Relaxed structures from a DFT study of Cu on Ge's site at the 30° Shockley partial in Ge (Fd-3m)

They can include metastable forms and reference structures, such as a clean host or a free molecule. Learned potentials proposed many of the starting structures, and made any amorphous part.

The defect in the dipole's cell (CuGe575, charge +1), relaxed in r2SCAN:
576
Lattice="21.4749 -19.7064 0.976 20.3655 19.7064 -0.8394 0 0 16.0607" pbc="T T T"
Ge 12.51 9.431 -0.346
Ge 28.772 10.243 -0.279
Ge 17.219 6.151 -0.17
Ge 26.497 6.953 -0.184
Ge 19.518 9.421 -0.159
Ge 26.471 9.406 -0.201
Ge 21.839 10.233 -0.154
Ge 14.846 10.252 -0.227
Ge 14.864 12.727 -0.212
Ge 24.162 13.511 -0.154
Ge 21.943 2.861 -0.053
Ge 17.276 3.691 -0.097
Ge 24.25 3.68 -0.075
Ge 24.188 6.137 -0.137
Ge 19.542 6.96 -0.14
Ge 21.846 12.694 -0.126
Ge 17.206 13.531 -0.139
Ge 17.261 15.996 -0.06
Ge 24.203 15.97 -0.083
Ge 19.607 16.809 -0.037
Ge 19.747 -0.415 0.086
Ge 15.197 0.407 0.071
Ge 22.048 0.402 0.066
Ge 12.933 -0.429 0.151
Ge 12.967 -2.901 0.285
Ge 26.895 -2.872 0.267
Ge 29.317 -6.96 0.417
Ge 31.648 -3.612 0.427
Ge 10.745 -6.306 0.459
Ge 31.642 -6.098 0.511
Ge 10.738 -3.897 0.455
Ge 8.408 -7.029 0.58
Ge 6.138 -2.896 0.692
Ge 33.931 -2.633 0.717
Ge 6.206 -0.409 0.868
Ge 3.948 0.428 0.971
Ge 41.291 -0.427 1.113
Ge 39.005 0.41 1.162
Ge 4.236 2.887 1.205
Ge 6.603 3.689 1.277
Cu 34.287 -0.394 1.395
Ge 6.651 6.158 1.368
Ge 34.576 3.748 1.509
Ge 34.584 6.188 1.549
Ge 8.999 6.946 1.576
Ge 11.345 10.286 1.63
Ge 11.435 2.813 1.749
Ge 13.709 6.143 1.74
Ge 29.967 6.992 1.683
Ge 29.945 9.435 1.698
Ge 9.601 -0.654 1.787
Ge 32.311 2.855 1.763
Ge 13.753 3.676 1.828
Ge 27.672 6.142 1.81
Ge 16.035 6.968 1.82
Ge 16.02 9.435 1.793
Ge 18.35 10.244 1.843
Ge 25.311 10.222 1.814
Ge 25.31 12.675 1.836
Ge 18.456 2.865 1.935
Ge 25.425 2.861 1.933
Ge 20.77 3.679 1.942
Ge 27.725 3.685 1.874
Ge 20.709 6.139 1.878
Ge 23.024 6.951 1.869
Ge 22.998 9.409 1.851
Ge 18.362 12.708 1.87
Ge 20.691 13.519 1.888
Ge 23.068 16.805 1.944
Ge 25.564 0.402 2.027
Ge 20.745 15.98 1.965
Ge 16.285 -0.419 2.132
Ge 23.258 -0.418 2.063
Ge 30.158 -0.393 2.063
Ge 11.748 0.386 2.131
Ge 18.586 0.409 2.091
Ge 18.77 -16.822 2.196
Ge 21.087 -15.988 2.174
Ge 21.067 -3.69 2.208
Ge 16.419 -2.877 2.224
Ge 23.382 -2.875 2.213
Ge 21.143 -13.528 2.256
Ge 16.525 -12.696 2.312
Ge 23.467 -12.711 2.266
Ge 16.525 -10.244 2.337
Ge 23.483 -10.247 2.3
Ge 18.836 -9.423 2.296
Ge 25.811 -9.436 2.343
Ge 18.812 -6.966 2.281
Ge 25.798 -6.97 2.323
Ge 14.171 -6.169 2.347
Ge 21.126 -6.149 2.269
Ge 14.126 -3.713 2.29
Ge 28.085 -3.688 2.318
Ge 28.125 -6.153 2.4
Ge 9.58 -3.01 2.429
Ge 30.401 -2.832 2.373
Ge 30.494 -10.272 2.505
Ge 11.897 -9.469 2.46
Ge 11.88 -7.028 2.478
Ge 32.383 0.476 2.525
Ge 32.834 -6.93 2.551
Ge 7.252 -6.222 2.604
Ge 7.275 -3.781 2.647
Ge 35.162 -6.076 2.726
Ge 35.173 -3.567 2.741
Ge 7.58 0.377 2.793
Ge 37.562 -2.853 2.911
Ge 2.832 -0.428 2.971
Ge 0.549 0.417 3.032
Ge 37.78 -0.389 3.126
Ge 35.507 0.535 3.214
Ge 7.804 2.825 3.268
Ge 35.713 2.954 3.507
Ge 10.177 6.087 3.619
Ge 33.434 7 3.577
Ge 10.174 3.589 3.682
Ge 31.128 3.836 3.696
Ge 31.105 6.252 3.695
Ge 12.51 6.949 3.718
Ge 12.51 9.436 3.666
Ge 28.789 10.227 3.733
Ge 17.213 6.145 3.845
Ge 26.509 6.958 3.824
Ge 26.477 9.412 3.811
Ge 14.839 10.277 3.775
Ge 14.845 12.763 3.78
Ge 14.947 2.857 3.88
Ge 28.884 2.872 3.882
Ge 17.269 3.683 3.92
Ge 24.257 3.677 3.936
Ge 24.2 6.136 3.875
Ge 19.536 6.958 3.875
Ge 19.518 9.42 3.853
Ge 21.839 10.234 3.859
Ge 21.853 12.696 3.884
Ge 17.194 13.543 3.87
Ge 24.172 13.511 3.857
Ge 17.24 16.009 3.944
Ge 24.224 15.973 3.924
Ge 28.922 0.401 4.02
Ge 21.951 2.862 3.96
Ge 19.586 16.815 3.978
Ge 19.794 -0.413 4.088
Ge 26.649 -0.42 4.089
Ge 15.073 0.403 4.119
Ge 22.095 0.404 4.067
Ge 22.222 -16.817 4.176
Ge 17.654 -15.959 4.231
Ge 24.559 -15.988 4.194
Ge 17.592 -3.696 4.232
Ge 24.56 -3.695 4.246
Ge 19.895 -2.871 4.205
Ge 12.766 -0.455 4.228
Ge 17.681 -13.51 4.303
Ge 24.624 -13.525 4.279
Ge 19.993 -12.694 4.271
Ge 26.962 -12.713 4.34
Ge 19.999 -10.237 4.302
Ge 22.317 -9.425 4.303
Ge 15.343 -6.977 4.343
Ge 22.294 -6.965 4.288
Ge 17.649 -6.152 4.29
Ge 24.616 -6.156 4.314
Ge 12.969 -2.904 4.306
Ge 26.877 -2.871 4.284
Ge 13.067 -10.273 4.437
Ge 26.989 -10.242 4.366
Ge 15.367 -9.429 4.355
Ge 29.337 -6.943 4.434
Ge 29.328 -9.427 4.484
Ge 10.699 -6.179 4.481
Ge 31.672 -6.077 4.526
Ge 10.681 -3.715 4.486
Ge 31.684 -3.581 4.452
Ge 8.405 -7.029 4.595
Ge 6.183 -2.928 4.697
Ge 34.076 -2.807 4.821
Ge 6.404 -0.46 4.813
Ge 4.101 0.407 4.932
Ge 41.195 -0.419 5.144
Ge 32.294 0.637 5.052
Ge 38.893 0.427 5.208
Ge 4.259 2.876 5.206
Ge 34.463 -0.382 5.262
Ge 6.617 3.68 5.272
Ge 6.66 6.152 5.372
Ge 34.58 3.803 5.523
Ge 32.288 2.998 5.649
Ge 34.588 6.23 5.577
Ge 9.004 6.944 5.586
Ge 11.344 10.281 5.647
Ge 29.963 6.995 5.741
Ge 29.946 9.437 5.735
Ge 11.404 2.795 5.779
Ge 13.737 3.658 5.847
Ge 13.698 6.131 5.758
Ge 27.665 6.149 5.832
Ge 16.027 6.966 5.83
Ge 16.015 9.437 5.795
Ge 25.311 10.218 5.828
Ge 18.461 2.866 5.946
Ge 27.714 3.694 5.88
Ge 20.712 6.139 5.888
Ge 23.027 6.951 5.879
Ge 22.998 9.408 5.863
Ge 18.349 10.242 5.852
Ge 18.364 12.707 5.872
Ge 25.305 12.67 5.856
Ge 20.694 13.52 5.895
Ge 23.078 16.807 5.946
Ge 30.244 -0.373 5.979
Ge 25.418 2.863 5.956
Ge 20.773 3.681 5.953
Ge 20.751 15.982 5.966
Ge 16.323 -0.42 6.097
Ge 23.226 -0.418 6.112
Ge 18.614 0.41 6.072
Ge 25.52 0.405 6.091
Ge 18.751 -16.814 6.228
Ge 21.077 -15.986 6.197
Ge 21.064 -3.689 6.227
Ge 16.423 -2.878 6.23
Ge 23.376 -2.875 6.232
Ge 21.135 -13.525 6.273
Ge 16.534 -12.682 6.327
Ge 23.461 -12.704 6.285
Ge 23.484 -10.24 6.315
Ge 18.839 -9.418 6.315
Ge 18.811 -6.963 6.302
Ge 25.807 -6.96 6.337
Ge 21.124 -6.148 6.289
Ge 14.131 -3.716 6.31
Ge 28.102 -3.665 6.328
Ge 11.578 0.359 6.252
Ge 16.528 -10.233 6.355
Ge 11.897 -9.471 6.449
Ge 25.814 -9.427 6.361
Ge 11.884 -7.032 6.442
Ge 14.177 -6.171 6.355
Ge 28.138 -6.136 6.412
Ge 30.436 -2.811 6.393
Ge 30.495 -10.276 6.519
Ge 32.834 -6.938 6.576
Ge 7.245 -6.229 6.625
Ge 9.549 -3.003 6.576
Ge 7.254 -3.79 6.696
Ge 35.175 -6.136 6.78
Ge 35.209 -3.663 6.856
Ge 2.889 -0.424 6.917
Ge 7.398 0.413 6.913
Ge 37.576 -2.875 6.952
Ge 0.596 0.417 6.989
Ge 9.534 -0.65 7.247
Ge 37.747 -0.409 7.229
Ge 7.768 2.846 7.301
Ge 35.45 0.451 7.376
Ge 35.66 2.915 7.503
Ge 10.167 6.088 7.638
Ge 33.43 7.019 7.606
Ge 10.155 3.594 7.703
Ge 31.16 3.707 7.73
Ge 31.137 6.165 7.72
Ge 12.504 6.944 7.734
Ge 12.511 9.428 7.681
Ge 28.774 10.242 7.748
Ge 26.497 6.955 7.843
Ge 26.471 9.408 7.828
Ge 14.848 10.246 7.797
Ge 14.871 12.716 7.811
Ge 14.963 2.856 7.891
Ge 28.871 2.891 7.893
Ge 17.277 3.692 7.93
Ge 24.188 6.138 7.892
Ge 17.218 6.154 7.855
Ge 19.542 6.962 7.887
Ge 19.518 9.423 7.865
Ge 21.84 10.234 7.873
Ge 21.845 12.695 7.899
Ge 17.212 13.521 7.885
Ge 24.162 13.51 7.873
Ge 24.201 15.97 7.942
Ge 29.063 0.441 7.99
Ge 21.942 2.862 7.977
Ge 24.248 3.682 7.954
Ge 17.273 15.983 7.964
Ge 19.615 16.807 7.991
Ge 19.745 -0.414 8.117
Ge 26.758 -0.411 8.079
Ge 15.199 0.407 8.101
Ge 22.046 0.404 8.097
Ge 22.235 -16.819 8.182
Ge 24.572 -15.992 8.196
Ge 17.582 -3.692 8.249
Ge 19.886 -2.871 8.222
Ge 12.934 -0.43 8.181
Ge 17.615 -15.98 8.257
Ge 17.664 -13.522 8.323
Ge 24.629 -13.528 8.286
Ge 19.982 -12.705 8.29
Ge 26.968 -12.723 8.349
Ge 19.996 -10.244 8.318
Ge 22.316 -9.426 8.32
Ge 22.299 -6.964 8.302
Ge 24.622 -6.15 8.328
Ge 17.639 -6.149 8.308
Ge 24.567 -3.688 8.258
Ge 12.968 -2.902 8.315
Ge 26.891 -2.867 8.297
Ge 26.99 -10.249 8.379
Ge 15.361 -9.43 8.374
Ge 15.332 -6.978 8.363
Ge 13.048 -10.243 8.461
Ge 29.326 -9.431 8.498
Ge 29.329 -6.946 8.451
Ge 10.746 -6.308 8.49
Ge 31.664 -6.088 8.548
Ge 10.738 -3.899 8.486
Ge 31.665 -3.592 8.487
Ge 8.409 -7.03 8.609
Ge 6.138 -2.899 8.72
Ge 34.039 -2.829 8.879
Ge 6.206 -0.411 8.89
Ge 3.949 0.428 8.989
Ge 41.3 -0.428 9.132
Ge 39.017 0.416 9.192
Ge 4.235 2.885 9.232
Ge 6.602 3.687 9.306
Ge 34.275 -0.391 9.394
Ge 6.651 6.156 9.397
Ge 34.571 3.76 9.557
Ge 34.587 6.2 9.589
Ge 8.998 6.942 9.606
Ge 29.959 7.008 9.723
Ge 29.942 9.447 9.734
Ge 11.346 10.273 9.662
Ge 9.599 -0.654 9.815
Ge 11.434 2.812 9.778
Ge 32.266 2.987 9.779
Ge 13.709 6.14 9.769
Ge 27.667 6.152 9.844
Ge 16.037 6.964 9.848
Ge 16.023 9.429 9.82
Ge 25.311 10.222 9.844
Ge 13.753 3.674 9.857
Ge 27.715 3.696 9.907
Ge 20.709 6.141 9.907
Ge 23.025 6.953 9.9
Ge 22.997 9.41 9.88
Ge 18.353 10.238 9.87
Ge 18.368 12.7 9.898
Ge 25.309 12.675 9.865
Ge 20.694 13.516 9.916
Ge 18.456 2.868 9.965
Ge 25.419 2.865 9.965
Ge 20.771 3.682 9.973
Ge 20.749 15.976 9.995
Ge 23.072 16.803 9.973
Ge 23.251 -0.416 10.098
Ge 30.103 -0.394 10.075
Ge 18.586 0.411 10.122
Ge 25.552 0.407 10.065
Ge 18.768 -16.819 10.232
Ge 21.089 -15.989 10.204
Ge 21.065 -3.689 10.238
Ge 23.377 -2.874 10.242
Ge 16.285 -0.418 10.163
Ge 11.746 0.384 10.161
Ge 21.142 -13.528 10.285
Ge 16.527 -12.691 10.349
Ge 23.467 -12.71 10.297
Ge 23.484 -10.246 10.33
Ge 18.837 -9.422 10.328
Ge 18.812 -6.966 10.312
Ge 21.125 -6.148 10.3
Ge 14.125 -3.711 10.322
Ge 28.086 -3.68 10.347
Ge 16.419 -2.875 10.256
Ge 16.525 -10.24 10.37
Ge 25.812 -9.433 10.374
Ge 25.8 -6.967 10.352
Ge 14.171 -6.167 10.38
Ge 28.128 -6.147 10.431
Ge 30.408 -2.824 10.427
Ge 32.261 0.629 10.422
Ge 30.493 -10.277 10.536
Ge 11.897 -9.466 10.501
Ge 11.88 -7.026 10.515
Ge 9.579 -3.011 10.459
Ge 32.84 -6.948 10.591
Ge 7.252 -6.225 10.635
Ge 7.274 -3.783 10.677
Ge 35.189 -6.16 10.788
Ge 7.575 0.375 10.82
Ge 35.233 -3.694 10.867
Ge 37.606 -2.9 10.959
Ge 2.846 -0.43 10.992
Ge 0.567 0.413 11.053
Ge 37.904 -0.443 11.188
Ge 35.644 0.38 11.33
Ge 7.802 2.823 11.297
Ge 35.705 2.865 11.507
Ge 10.176 6.082 11.649
Ge 33.44 6.989 11.625
Ge 10.172 3.585 11.711
Ge 31.098 6.276 11.74
Ge 12.509 6.941 11.749
Ge 12.511 9.425 11.699
Ge 31.112 3.868 11.755
Ge 26.475 9.415 11.845
Ge 14.847 10.245 11.817
Ge 28.788 10.228 11.772
Ge 14.864 12.716 11.839
Ge 14.947 2.857 11.91
Ge 28.877 2.884 11.913
Ge 17.212 6.146 11.876
Ge 24.198 6.138 11.908
Ge 19.536 6.959 11.906
Ge 26.507 6.961 11.86
Ge 19.517 9.421 11.885
Ge 21.84 10.234 11.89
Ge 21.853 12.696 11.916
Ge 17.207 13.515 11.907
Ge 24.173 13.511 11.889
Ge 21.951 2.863 11.992
Ge 17.269 3.684 11.951
Ge 24.258 3.679 11.971
Ge 17.259 15.974 11.999
Ge 24.224 15.973 11.956
Ge 19.599 16.803 12.014
Ge 19.794 -0.411 12.121
Ge 26.651 -0.415 12.121
Ge 22.095 0.406 12.103
Ge 28.922 0.413 12.058
Ge 22.225 -16.82 12.205
Ge 24.562 -15.989 12.223
Ge 19.895 -2.87 12.236
Ge 15.072 0.404 12.15
Ge 17.638 -15.989 12.266
Ge 17.673 -13.531 12.335
Ge 24.624 -13.526 12.308
Ge 19.988 -12.707 12.302
Ge 19.995 -10.246 12.332
Ge 22.314 -9.43 12.333
Ge 22.292 -6.968 12.317
Ge 17.649 -6.153 12.321
Ge 24.614 -6.157 12.343
Ge 17.592 -3.696 12.263
Ge 24.555 -3.695 12.272
Ge 12.968 -2.903 12.337
Ge 26.87 -2.868 12.312
Ge 12.765 -0.454 12.259
Ge 26.962 -12.716 12.37
Ge 26.988 -10.245 12.396
Ge 15.368 -9.429 12.389
Ge 15.343 -6.976 12.375
Ge 13.071 -10.28 12.476
Ge 29.326 -9.431 12.514
Ge 29.335 -6.948 12.464
Ge 10.697 -6.175 12.515
Ge 10.679 -3.712 12.518
Ge 31.689 -3.597 12.495
Ge 8.404 -7.027 12.63
Ge 31.672 -6.091 12.558
Ge 6.183 -2.929 12.728
Ge 6.404 -0.46 12.845
Ge 34.082 -2.847 12.871
Ge 4.101 0.405 12.964
Ge 32.353 0.605 12.997
Ge 41.255 -0.432 13.178
Ge 38.98 0.412 13.242
Ge 4.259 2.875 13.237
Ge 6.617 3.678 13.302
Ge 34.509 -0.436 13.353
Ge 6.66 6.149 13.402
Ge 34.608 3.722 13.559
Ge 34.603 6.172 13.608
Ge 9.003 6.94 13.616
Ge 32.301 2.961 13.663
Ge 11.343 10.274 13.677
Ge 11.403 2.795 13.81
Ge 13.698 6.129 13.791
Ge 29.965 6.991 13.792
Ge 16.019 9.427 13.839
Ge 29.946 9.435 13.776
Ge 13.736 3.657 13.879
Ge 27.72 3.693 13.921
Ge 20.711 6.14 13.921
Ge 27.665 6.149 13.866
Ge 16.028 6.959 13.868
Ge 23.025 6.952 13.912
Ge 22.996 9.409 13.895
Ge 18.351 10.237 13.889
Ge 25.309 10.219 13.861
Ge 18.368 12.701 13.917
Ge 25.303 12.671 13.889
Ge 20.697 13.516 13.93
Ge 30.284 -0.378 13.983
Ge 18.46 2.867 13.978
Ge 25.422 2.863 13.99
Ge 20.773 3.682 13.986
Ge 20.756 15.977 14.006
Ge 23.081 16.806 13.981
Ge 16.322 -0.42 14.128
Ge 23.234 -0.418 14.145
Ge 18.613 0.41 14.104
Ge 25.532 0.405 14.13
Ge 21.081 -15.988 14.226
Ge 18.76 -16.823 14.258
Ge 21.138 -13.528 14.304
Ge 23.462 -12.706 14.315
Ge 23.483 -10.242 14.345
Ge 18.838 -9.425 14.346
Ge 18.81 -6.967 14.332
Ge 21.123 -6.15 14.319
Ge 14.131 -3.715 14.341
Ge 21.064 -3.69 14.257
Ge 28.09 -3.668 14.347
Ge 16.423 -2.877 14.261
Ge 23.377 -2.875 14.263
Ge 11.575 0.359 14.284
Ge 16.534 -12.697 14.359
Ge 16.527 -10.244 14.385
Ge 25.812 -9.43 14.391
Ge 25.804 -6.962 14.365
Ge 14.176 -6.171 14.386
Ge 28.134 -6.14 14.439
Ge 30.419 -2.822 14.418
Ge 30.493 -10.28 14.55
Ge 11.897 -9.471 14.481
Ge 11.883 -7.032 14.473
Ge 32.83 -6.947 14.61
Ge 9.547 -3.001 14.607
Ge 7.243 -6.227 14.658
Ge 7.252 -3.789 14.728
Ge 35.174 -6.151 14.811
Ge 35.184 -3.684 14.921
Ge 7.394 0.414 14.948
Ge 37.568 -2.89 14.978
Ge 2.9 -0.425 14.958
Ge 0.61 0.413 15.036
Ge 37.801 -0.424 15.216
Ge 9.531 -0.648 15.28
Ge 7.767 2.847 15.333
Ge 35.501 0.287 15.545
Ge 35.669 2.805 15.551
Ge 33.438 6.998 15.624
Ge 10.155 3.595 15.734
Ge 10.167 6.09 15.67
Ge 31.199 3.644 15.779
Ge 31.154 6.121 15.754
Ge 12.504 6.946 15.767
Ge 14.962 2.856 15.923
Ge 28.89 2.877 15.924
Ge 29.116 0.43 16.025
Ge 26.793 -0.415 16.109
Ge 22.237 -16.82 16.214
Ge 24.572 -15.994 16.227
Ge 17.602 -16.004 16.285
Ge 24.628 -13.531 16.317
Ge 19.98 -12.713 16.32
Ge 19.995 -10.25 16.349
Ge 22.315 -9.429 16.35
Ge 22.299 -6.966 16.332
Ge 17.638 -6.152 16.337
Ge 17.583 -3.693 16.279
Ge 24.569 -3.688 16.287
Ge 19.887 -2.872 16.252
Ge 17.662 -13.542 16.354
Ge 26.966 -12.728 16.38
Ge 26.985 -10.256 16.408
Ge 15.361 -9.434 16.402
Ge 15.331 -6.981 16.391
Ge 24.623 -6.152 16.358
Ge 13.051 -10.258 16.483
Ge 29.319 -9.44 16.527
